Relaxed structures from a DFT study of these cases:
- W on In's site with added H near the interface of amorphous HfO2 on amorphous In3GaZn2O8
- W on In's site near the interface of amorphous HfO2 on amorphous In3GaZn2O8

They can include metastable forms and reference structures, such as a clean host or a free molecule. Learned potentials proposed many of the starting structures, and made any amorphous part.

A periodic cell (Ga10HHf40In29O160WZn20, charge +2), relaxed in r2SCAN:
261
Lattice="11 0 0 0 11 0 0 0 26.6804" pbc="T T T"
O 4.345 5.723 0.326
In 1.73 9.24 0.276
O 5.085 10.989 0.518
Ga 0.825 4.072 0.745
O 3.48 8.243 0.729
O 10.498 5.378 0.903
In 9.621 1.817 0.957
Zn 5.075 1.865 1.068
O 0.422 7.755 1.128
O 6.982 5.285 1.433
Zn 6.91 7.383 1.431
O 7.424 9.636 1.482
O 8.86 7.328 1.594
In 9.621 9.379 1.804
O 0.567 2.599 1.908
O 0.705 10.18 1.92
In 1.861 0.931 2.003
O 1.934 5.024 1.998
In 4.858 9.486 1.965
In 3.659 6.482 2.11
Zn 7.218 0.394 2.279
In 8.872 5.24 2.315
O 3.556 2.141 2.377
Ga 0.735 6.436 2.415
O 9.23 0.389 2.493
O 6.382 2.239 2.544
Zn 5.923 4.099 2.484
O 9.11 3.174 2.75
O 5.386 7.586 2.767
O 3.132 10.393 2.948
Zn 3.005 3.762 3.268
O 2.123 7.299 3.322
O 4.574 4.994 3.489
O 5.794 10.672 3.55
O 10.513 5.859 3.665
In 1.566 9.218 3.739
Zn 4.288 0.876 3.77
In 10.956 3.383 3.946
O 10.287 9.059 3.907
Zn 7.745 2.378 3.969
O 0.67 1.261 4.235
O 7.884 5.595 4.219
In 9.952 0.095 4.529
In 9.246 7.344 4.649
In 5.776 6.557 4.653
O 1.847 3.797 4.811
O 7.292 8.055 4.917
O 8.018 0.651 4.973
In 6.64 9.909 5.325
O 3.512 1.356 5.42
O 9.769 3.624 5.632
O 7.041 3.047 5.679
O 3.869 6.87 5.743
Ga 8.065 4.611 5.822
O 1.877 9.178 5.813
In 2.629 5.207 6.122
In 1.547 1.333 6.164
O 6.307 5.458 6.342
O 4.747 9.674 6.392
O 10.721 0.058 6.544
O 9.914 7.924 6.543
Ga 3.385 8.412 6.593
Ga 4.236 0.407 6.817
Zn 5.469 3.553 6.822
Zn 0.311 9.19 6.938
In 7.618 1.396 6.978
O 7.453 10.316 7.217
O 0.986 5.511 7.327
O 5.541 1.536 7.401
O 8.778 5.29 7.446
O 3.782 4.176 7.474
In 10.547 3.972 7.624
O 2.704 0.375 7.827
O 0.838 2.294 7.931
Ga 9.148 7.026 7.894
O 9.078 2.295 8.114
Zn 6.481 6.024 8.131
O 2.914 8.073 8.426
In 10.368 0.594 8.571
O 6.337 4.036 8.761
Zn 1.484 6.643 8.775
O 7.603 7.554 8.795
O 0.525 9.676 8.912
In 6.975 9.687 9.092
O 10.467 6.976 9.248
Zn 2.14 2.031 9.332
Zn 5.362 1.3 9.388
In 2.659 9.96 9.422
In 4.332 4.468 9.493
O 7.227 1.113 9.65
In 8.014 3.371 9.708
O 5.383 6.365 9.748
O 9.042 10.028 9.717
O 4.848 10.367 9.656
O 10.053 4.249 9.777
O 3.982 2.474 9.881
Ga 10.354 8.717 10.073
O 2.644 5.761 10.153
O 10.451 1.095 10.584
O 2.307 0.523 10.723
In 3.889 7.346 10.73
Ga 9.829 5.907 10.779
In 7.049 7.093 11.054
O 1.057 7.962 11.059
O 6.538 9.091 11.137
In 8.462 0.588 11.214
O 1.641 3.019 11.157
O 8.055 5.312 11.19
O 9.258 7.764 11.356
In 10.595 3.012 11.533
O 3.331 9.093 11.627
Ga 5.03 10.124 11.614
O 8.473 2.707 11.7
Zn 0.843 0.403 11.933
In 3.547 1.983 11.926
O 4.032 4.127 12.044
In 2.039 4.872 11.996
O 5.357 0.903 12.243
O 10.886 5.229 12.167
O 5.306 6.812 12.456
W 1.347 8.279 12.814
O 0.183 9.807 12.838
Zn 8.055 4.211 12.893
O 8.005 10.79 13.03
O 10.796 1.583 13.18
Ga 4.991 5.146 13.202
O 2.437 6.605 13.237
In 9.103 8.905 13.186
O 2.533 1.024 13.549
O 5.154 9.847 13.627
O 10.881 7.515 13.729
O 6.39 4.134 13.773
O 1.297 3.967 13.936
O 7.701 7.591 13.933
Zn 5.843 8.037 13.948
Hf 6.295 0.446 14.223
Hf 0.025 5.545 14.34
Zn 3.362 10.43 14.334
O 9.28 4.503 14.365
O 2.307 8.764 14.473
H 0.458 10.324 14.476
Zn 9.636 0.899 14.601
Hf 1.187 2.143 14.675
O 4.298 5.313 14.946
O 5.164 1.959 15.089
Hf 3.144 6.977 15.312
O 0.37 10.78 15.341
O 8.016 0.46 15.418
Zn 8.241 6.752 15.549
O 10.459 2.388 15.709
O 4.887 7.977 15.653
Hf 5.798 3.924 15.76
O 1.491 5.908 15.818
O 5.746 10.75 16.123
O 2.435 2.382 16.237
O 9.998 5.997 16.157
O 3.021 10.741 16.262
O 7.482 2.848 16.354
Hf 9.261 3.886 16.423
O 6.918 5.491 16.361
Hf 4.304 1.217 16.855
Hf 1.383 9.688 16.867
O 7.643 7.993 17.014
O 2.43 7.906 17.176
Hf 5.797 8.959 17.188
Hf 7.797 0.976 17.346
O 4.618 3.425 17.323
O 10.771 8.302 17.4
O 0.142 4.157 17.559
Hf 0.614 6.412 17.637
O 9.495 10.747 17.688
Hf 2.033 3.348 17.924
O 8.656 4.731 18.164
O 5.933 1.304 18.288
O 9.222 2.151 18.252
Hf 7.08 6.059 18.337
O 5.306 7.425 18.426
Hf 9.019 8.861 18.356
O 4.484 9.944 18.51
O 7.213 10.074 18.492
O 1.289 10.686 18.539
O 3.351 1.894 18.685
O 2.178 5.232 18.685
O 0.876 2.172 19.111
Hf 10.458 0.623 19.286
O 5.989 4.829 19.3
Hf 5.24 3.026 19.448
Hf 10.058 3.739 19.434
O 10.689 5.923 19.485
O 8.337 7.236 19.484
Hf 3.681 8.201 19.484
O 1.554 7.784 19.753
O 10.017 9.526 20.005
Hf 5.902 10.746 20.036
Hf 2.5 0.727 20.149
O 6.834 2.442 20.483
Hf 1.544 5.829 20.638
O 4.519 1.065 20.739
O 9.805 2.009 20.717
O 8.688 4.552 20.686
O 3.659 6.568 20.658
O 2.725 9.775 20.79
O 5.073 9.059 20.909
O 0.619 0.236 21.033
O 0.485 4.04 21.023
O 4.301 3.71 21.138
Hf 9.298 6.382 21.148
Hf 0.71 9.113 21.217
O 7.334 10.658 21.371
O 2.292 1.978 21.746
O 0.117 7.017 21.858
Hf 7.518 3.485 21.983
Hf 0.298 2.192 22.12
O 8.032 7.631 22.093
Hf 4.415 5.507 22.244
O 6.429 5.2 22.384
O 2.265 5.66 22.528
Hf 3.903 9.161 22.646
Hf 4.163 2.175 22.674
Hf 8.211 9.543 22.678
O 1.969 8.583 22.841
O 10.227 9.411 22.802
O 4.195 0.062 23.131
O 8.883 5.377 23.06
O 6.209 2.368 23.235
O 8.926 2.625 23.273
O 4.813 7.383 23.272
O 4.039 4.062 23.628
O 0.593 0.697 23.734
O 0.455 3.285 23.831
Hf 7.276 6.588 23.808
Hf 1.361 6.873 23.84
O 7.285 8.651 24.272
O 8.624 10.931 24.257
O 3.226 1.86 24.581
Hf 9.725 4.226 24.56
Hf 7.53 1.709 24.683
Hf 10.513 10.253 24.709
O 6.139 0.196 24.922
O 10.944 5.917 24.911
O 3.766 9.207 24.864
O 5.768 5.796 24.994
O 2.814 6.303 25.048
O 0.592 8.506 25.249
Hf 4.133 0.134 25.282
Hf 1.177 1.895 25.286
O 8.041 3.514 25.485
O 8.426 6.241 25.484
Hf 3.858 4.295 25.604
Hf 4.498 7.373 25.601
Hf 7.28 9.892 26.088
O 10.853 0.557 26.221
O 10.592 3.11 26.194
O 9.291 9.146 26.223
O 5.304 3.127 26.333
O 2.165 3.512 26.294
Zn 6.75 4.677 26.308
Hf 10.04 7.115 26.36
O 2.389 0.304 26.515
O 7.926 0.961 26.647
O 6.052 8.278 26.563

A periodic cell (Ga10HHf40In29O160WZn20, charge +3, net moment 1 μB), relaxed in r2SCAN:
261
Lattice="11 0 0 0 11 0 0 0 26.6804" pbc="T T T"
O 4.355 5.695 0.34
In 1.73 9.22 0.256
O 5.086 10.964 0.496
Ga 0.84 4.052 0.729
O 3.471 8.22 0.739
In 9.639 1.801 0.926
O 10.517 5.365 0.914
Zn 5.072 1.838 1.022
O 0.42 7.747 1.139
O 6.986 5.269 1.449
Zn 6.922 7.37 1.411
O 7.426 9.607 1.478
O 8.867 7.306 1.625
In 9.631 9.359 1.783
O 0.577 2.585 1.898
In 4.874 9.465 1.941
O 0.719 10.169 1.914
In 1.88 0.919 1.957
O 1.948 5.003 1.995
In 3.663 6.471 2.112
Zn 7.23 0.391 2.214
In 8.879 5.224 2.317
O 3.568 2.131 2.355
Zn 5.874 4.08 2.432
Ga 0.739 6.409 2.407
O 9.249 0.373 2.45
O 6.37 2.228 2.509
O 9.134 3.169 2.767
O 5.402 7.568 2.764
O 3.152 10.385 2.935
Zn 2.996 3.739 3.248
O 2.125 7.257 3.356
O 4.576 4.977 3.519
O 5.811 10.663 3.527
Zn 4.305 0.869 3.739
O 10.538 5.81 3.677
In 1.588 9.199 3.703
Zn 7.724 2.394 3.903
In 10.969 3.394 3.946
O 10.305 9.049 3.907
O 0.694 1.281 4.223
O 7.937 5.583 4.265
In 9.993 0.099 4.467
In 5.835 6.525 4.612
In 9.278 7.34 4.641
O 1.868 3.775 4.829
O 8.047 0.656 4.881
O 7.316 8.027 4.97
In 6.659 9.899 5.278
O 3.568 1.364 5.413
O 7.078 3.079 5.641
O 9.812 3.592 5.717
O 3.977 6.903 5.769
O 1.905 9.225 5.789
Ga 8.136 4.607 5.866
In 2.71 5.241 6.038
In 1.593 1.338 6.127
O 6.371 5.445 6.374
O 10.739 0.073 6.521
O 4.809 9.69 6.453
O 9.982 7.846 6.553
Ga 3.41 8.455 6.557
Ga 4.303 0.438 6.811
In 7.717 1.405 6.826
Zn 5.503 3.568 6.795
Zn 0.316 9.195 6.902
O 7.525 10.333 7.15
O 1.06 5.583 7.242
O 5.651 1.534 7.348
O 3.839 4.23 7.447
In 10.715 4.035 7.603
O 8.825 5.207 7.593
O 2.786 0.427 7.841
O 0.844 2.288 7.915
Zn 6.278 6.365 7.949
Ga 9.277 6.977 7.95
O 8.871 2.131 8.354
O 2.913 8.127 8.37
In 10.415 0.628 8.54
Zn 1.535 6.699 8.701
O 7.662 7.533 8.717
O 6.265 3.74 8.906
O 0.527 9.693 8.909
In 7.178 9.596 9.011
Zn 5.687 1.841 9.278
O 10.627 7.103 9.316
Zn 2.138 2.066 9.359
In 2.571 10.03 9.383
In 4.286 4.518 9.501
In 8.179 3.775 9.578
O 5.396 6.395 9.643
O 9.085 10.153 9.664
O 3.994 2.482 9.847
O 10.234 4.344 9.757
O 6.602 0.385 10.063
O 2.67 5.832 10.092
Ga 10.353 8.874 10.191
O 4.357 9.529 10.409
O 10.492 1.167 10.549
In 3.878 7.521 10.588
O 2.321 0.572 10.738
Ga 9.902 5.98 10.786
In 6.98 7.03 11.003
In 8.464 0.726 11.097
O 1.682 3.132 11.116
O 8.088 5.311 11.134
O 9.146 7.677 11.207
O 6.869 9.073 11.203
O 1.903 8.074 11.364
O 8.504 2.781 11.539
In 10.665 3.034 11.55
Ga 5.562 10.418 11.531
Zn 0.788 0.318 11.871
In 3.609 2.072 11.891
O 4.05 4.26 11.952
In 2.051 5.002 11.963
O 10.809 9.485 11.983
O 10.925 5.349 12.172
O 5.492 1.134 12.357
O 5.178 6.914 12.373
Zn 8.08 4.185 12.869
In 8.849 8.926 12.875
O 8.054 10.881 12.948
W 1.284 8.38 13.059
O 1.915 10.078 13.128
O 10.911 1.532 13.176
Ga 4.988 5.223 13.174
O 2.161 6.643 13.459
O 5.168 9.942 13.479
O 2.782 1.447 13.661
O 6.406 4.233 13.726
O 10.673 7.669 13.735
O 1.291 4.101 13.894
O 7.626 7.674 13.919
Zn 5.752 8.118 13.902
Zn 3.43 10.663 14.242
Hf 6.343 0.519 14.252
O 9.318 4.569 14.309
Hf 0.038 5.67 14.379
H 0.804 10.526 14.512
Hf 1.253 2.313 14.642
Zn 9.744 0.89 14.669
O 4.283 5.322 14.905
O 1.935 8.494 14.924
O 5.208 1.993 15.12
O 0.319 10.72 15.332
O 8.067 0.466 15.391
Zn 8.212 6.8 15.513
Hf 3.106 6.917 15.521
O 4.826 8.035 15.602
O 10.479 2.462 15.673
Hf 5.806 3.943 15.737
O 1.469 5.806 15.973
O 5.745 10.755 16.082
O 9.965 6.03 16.166
O 3.015 10.752 16.152
O 2.428 2.432 16.268
O 7.503 2.856 16.297
O 6.931 5.505 16.338
Hf 9.253 3.926 16.402
Hf 4.284 1.243 16.845
Hf 1.41 9.626 16.82
O 7.621 8.005 16.991
Hf 5.771 8.97 17.169
Hf 7.792 0.975 17.329
O 4.661 3.452 17.312
O 2.523 7.863 17.375
O 10.792 8.291 17.412
O 0.082 4.152 17.613
Hf 0.567 6.392 17.744
O 9.482 10.727 17.656
Hf 1.97 3.345 17.963
O 9.2 2.119 18.249
O 8.611 4.702 18.168
O 5.921 1.31 18.252
Hf 7.057 6.059 18.331
Hf 9.005 8.851 18.333
O 5.28 7.412 18.377
O 4.452 9.944 18.479
O 7.193 10.073 18.47
O 1.3 10.675 18.495
O 3.346 1.912 18.673
O 2.143 5.207 18.747
O 0.857 2.138 19.123
Hf 10.453 0.582 19.265
O 5.971 4.846 19.324
Hf 5.233 3.03 19.43
Hf 3.608 8.161 19.42
Hf 9.995 3.7 19.452
O 10.632 5.883 19.533
O 8.319 7.228 19.469
O 1.467 7.725 19.764
O 9.996 9.513 19.986
Hf 5.885 10.719 20.027
Hf 2.495 0.686 20.109
O 6.817 2.431 20.47
O 4.505 1.041 20.716
O 9.786 1.956 20.712
O 8.654 4.533 20.71
Hf 1.503 5.791 20.689
O 3.615 6.58 20.667
O 2.702 9.719 20.747
O 5.064 9.044 20.876
O 0.619 0.196 21.012
O 0.455 3.997 21.031
O 4.285 3.692 21.126
Hf 9.258 6.368 21.164
Hf 0.683 9.082 21.214
O 7.317 10.652 21.366
O 2.283 1.939 21.716
O 0.08 6.979 21.897
Hf 7.476 3.46 21.987
Hf 0.294 2.145 22.094
O 7.989 7.625 22.09
Hf 4.401 5.485 22.224
O 6.41 5.183 22.391
Hf 4.144 2.144 22.649
O 2.255 5.631 22.554
Hf 3.896 9.119 22.6
Hf 8.182 9.537 22.677
O 1.953 8.555 22.826
O 10.197 9.395 22.793
O 4.187 0.017 23.104
O 8.86 5.378 23.082
O 6.184 2.341 23.237
O 8.891 2.609 23.272
O 4.809 7.357 23.269
O 4.031 4.04 23.616
O 0.588 0.661 23.719
O 0.441 3.245 23.811
Hf 7.252 6.579 23.811
Hf 1.35 6.859 23.853
O 7.266 8.639 24.278
O 8.61 10.918 24.267
Hf 9.723 4.192 24.538
O 3.214 1.821 24.551
Hf 7.508 1.7 24.689
Hf 10.5 10.233 24.696
O 6.13 0.174 24.91
O 10.929 5.891 24.913
O 3.741 9.172 24.856
O 5.752 5.773 24.999
O 2.802 6.283 25.069
Hf 4.125 0.097 25.248
O 0.579 8.481 25.245
Hf 1.179 1.875 25.26
O 8.055 3.495 25.502
O 8.396 6.252 25.511
Hf 3.871 4.282 25.591
Hf 4.485 7.355 25.597
Hf 7.271 9.872 26.078
O 10.854 0.541 26.205
O 10.604 3.102 26.184
O 9.287 9.123 26.224
O 5.324 3.108 26.306
O 2.18 3.482 26.28
Zn 6.771 4.68 26.306
Hf 10.035 7.089 26.358
O 2.392 0.28 26.501
O 6.034 8.265 26.568
O 7.909 0.944 26.66

A periodic cell (Ga10HHf40In29O160WZn20, charge +4), relaxed in r2SCAN:
261
Lattice="11 0 0 0 11 0 0 0 26.6804" pbc="T T T"
O 7.894 0.941 0.014
In 1.726 9.219 0.25
O 4.349 5.694 0.361
O 5.071 10.975 0.518
Ga 0.843 4.052 0.734
O 3.46 8.223 0.763
In 9.641 1.802 0.93
O 10.514 5.371 0.923
Zn 5.058 1.853 1.022
O 0.402 7.759 1.159
Zn 6.925 7.383 1.449
O 6.978 5.278 1.461
O 7.422 9.602 1.49
O 8.863 7.314 1.764
In 9.633 9.37 1.782
In 1.891 0.925 1.938
O 0.581 2.593 1.92
O 0.72 10.184 1.915
O 1.945 5.006 2.002
In 4.875 9.467 1.951
In 3.658 6.48 2.129
Zn 7.214 0.411 2.163
In 8.869 5.194 2.312
O 3.564 2.142 2.366
Zn 5.857 4.095 2.438
Ga 0.728 6.405 2.409
O 9.238 0.378 2.454
O 6.352 2.243 2.52
O 9.129 3.153 2.789
O 5.391 7.574 2.802
O 3.154 10.399 2.945
Zn 2.99 3.747 3.249
O 2.106 7.255 3.37
O 5.817 10.676 3.533
O 4.569 4.983 3.55
Zn 4.309 0.88 3.743
O 10.537 5.77 3.677
In 1.589 9.204 3.68
Zn 7.7 2.382 3.911
O 10.316 9.076 3.92
In 10.978 3.407 3.952
O 0.692 1.292 4.239
O 7.919 5.566 4.275
In 9.984 0.124 4.451
In 9.255 7.338 4.54
In 5.832 6.52 4.647
O 1.882 3.79 4.845
O 8.041 0.656 4.897
O 7.318 8.023 4.98
In 6.674 9.9 5.27
O 3.571 1.379 5.426
O 7.056 3.064 5.663
O 9.811 3.565 5.714
O 3.954 6.91 5.768
O 1.92 9.277 5.774
Ga 8.124 4.581 5.858
In 1.591 1.277 6.127
In 2.748 5.217 6.061
O 6.36 5.436 6.416
O 4.823 9.707 6.443
O 10.706 0.062 6.517
O 10.042 7.746 6.455
Ga 3.418 8.483 6.535
Ga 4.315 0.45 6.815
In 7.71 1.4 6.839
Zn 0.273 9.174 6.801
Zn 5.508 3.582 6.896
O 7.545 10.329 7.159
O 1.102 5.532 7.288
O 5.65 1.533 7.393
In 10.712 4.003 7.596
O 3.847 4.301 7.57
O 8.817 5.144 7.579
O 2.791 0.431 7.837
O 0.832 2.258 7.895
Ga 9.299 6.92 7.854
Zn 6.384 6.267 8.06
O 8.872 2.096 8.368
O 2.971 8.157 8.365
In 10.412 0.598 8.555
O 7.75 7.514 8.628
Zn 1.638 6.689 8.659
O 0.5 9.649 8.806
O 6.274 3.7 8.945
In 7.261 9.523 8.994
Zn 5.707 1.797 9.336
Zn 2.134 2.102 9.332
O 10.591 7.011 9.255
In 2.488 10.056 9.371
In 8.187 3.767 9.578
In 4.311 4.526 9.634
O 10.226 4.324 9.742
O 5.516 6.276 9.762
O 9.143 10.072 9.753
O 4.002 2.468 9.855
O 6.641 0.326 10.085
Ga 10.43 8.743 10.108
O 2.66 6.158 10.307
In 4.196 7.648 10.541
O 10.493 1.142 10.562
O 4.116 9.665 10.58
O 2.192 0.608 10.711
Ga 9.92 5.992 10.788
H 1.512 7.375 10.883
O 6.469 8.857 10.871
O 1.682 3.201 11.026
In 8.505 0.693 11.125
O 8.153 5.331 11.147
O 1.043 8.169 11.217
O 9.268 7.79 11.326
In 7.102 7.026 11.433
O 8.453 2.761 11.512
In 10.656 3.054 11.52
Ga 5.571 10.428 11.537
In 3.559 2.042 11.878
Zn 0.831 0.433 12.031
O 4.021 4.256 11.957
In 2.024 4.983 12.039
O 10.883 5.294 12.179
O 5.446 1.154 12.342
O 5.136 6.913 12.458
O 10.97 9.784 12.776
O 7.886 10.669 12.808
Zn 8.046 4.11 12.875
O 2.619 9.54 12.902
In 9.034 8.921 13.137
O 10.782 1.673 13.154
Ga 4.914 5.224 13.228
O 2.08 6.755 13.321
W 1.266 8.472 13.292
O 2.565 1.252 13.504
O 5.28 9.966 13.505
O 6.348 4.221 13.699
O 7.571 7.559 13.723
O 1.3 4.056 13.895
O 10.584 7.571 13.912
Zn 5.715 8.137 13.955
Hf 6.366 0.543 14.243
O 9.163 4.654 14.337
Zn 3.46 10.665 14.261
Hf 10.969 5.595 14.413
Zn 9.809 0.928 14.734
Hf 1.212 2.215 14.709
O 4.252 5.355 14.967
O 5.105 1.966 15.078
O 1.767 8.542 15.108
O 8.13 0.395 15.298
O 0.497 0.146 15.398
Zn 8.176 6.718 15.435
O 10.444 2.62 15.642
O 4.783 8.106 15.612
Hf 5.781 3.894 15.725
Hf 3.085 6.958 15.65
O 1.427 5.826 15.934
O 5.853 10.816 16.121
O 7.46 2.767 16.227
O 9.922 5.991 16.229
O 3.078 10.713 16.165
O 2.451 2.434 16.265
O 6.952 5.432 16.343
Hf 9.161 3.956 16.448
Hf 1.219 9.91 16.708
Hf 4.299 1.226 16.883
O 7.64 8.014 16.884
Hf 5.792 8.986 17.184
Hf 7.787 0.907 17.285
O 4.717 3.411 17.328
O 10.839 8.313 17.379
O 2.615 7.647 17.474
O 0.042 4.148 17.643
O 9.523 10.689 17.605
Hf 0.593 6.408 17.755
Hf 1.909 3.319 17.974
O 9.158 2.068 18.249
O 8.54 4.636 18.235
O 5.943 1.289 18.287
Hf 7.018 6.042 18.342
Hf 9.029 8.809 18.286
O 5.332 7.423 18.381
O 4.473 9.942 18.478
O 7.226 10.048 18.463
O 1.284 10.742 18.51
O 3.327 1.909 18.682
O 2.126 5.146 18.779
O 0.812 2.146 19.161
Hf 10.42 0.559 19.285
Hf 5.228 3.021 19.45
O 5.935 4.858 19.363
O 8.308 7.213 19.435
Hf 3.585 8.145 19.402
Hf 9.971 3.677 19.471
O 10.614 5.882 19.535
O 1.442 7.705 19.765
O 9.991 9.491 19.959
Hf 5.893 10.719 20.036
Hf 2.481 0.677 20.121
O 6.804 2.441 20.5
O 4.5 1.032 20.724
O 9.759 1.94 20.729
Hf 1.482 5.773 20.697
O 3.606 6.58 20.661
O 2.691 9.7 20.728
O 8.657 4.528 20.756
O 5.069 9.056 20.89
O 0.602 0.181 21.024
O 4.269 3.681 21.142
O 0.424 3.994 21.06
Hf 9.245 6.37 21.161
Hf 0.67 9.066 21.213
O 7.337 10.663 21.362
O 2.271 1.928 21.729
O 0.064 6.973 21.909
Hf 7.463 3.461 22.014
Hf 0.281 2.137 22.099
O 7.971 7.625 22.089
Hf 4.392 5.481 22.219
O 6.399 5.184 22.41
O 2.25 5.63 22.559
Hf 3.893 9.113 22.594
Hf 4.134 2.141 22.659
Hf 8.166 9.535 22.684
O 1.943 8.554 22.826
O 10.178 9.395 22.796
O 4.184 0.008 23.114
O 8.851 5.39 23.117
O 6.174 2.338 23.267
O 8.88 2.606 23.297
O 4.792 7.354 23.279
O 4.023 4.042 23.625
O 0.58 0.653 23.73
O 0.434 3.235 23.823
Hf 7.244 6.579 23.823
Hf 1.348 6.859 23.854
O 7.252 8.634 24.291
O 8.595 10.911 24.292
Hf 9.721 4.183 24.545
O 3.207 1.814 24.559
Hf 7.495 1.702 24.713
Hf 10.489 10.232 24.697
O 6.124 0.166 24.932
O 10.922 5.893 24.921
O 3.723 9.168 24.875
O 5.746 5.778 25.015
O 2.793 6.282 25.086
Hf 4.12 0.091 25.253
Hf 1.177 1.872 25.263
O 0.568 8.477 25.254
O 8.063 3.492 25.534
Hf 3.869 4.287 25.599
O 8.381 6.273 25.555
Hf 4.476 7.354 25.609
Hf 7.266 9.857 26.085
O 10.843 0.54 26.213
O 10.611 3.105 26.202
O 9.281 9.11 26.249
O 5.33 3.114 26.309
O 2.186 3.472 26.296
Zn 6.773 4.69 26.313
Hf 10.041 7.08 26.359
O 2.384 0.28 26.508
O 6.021 8.264 26.599
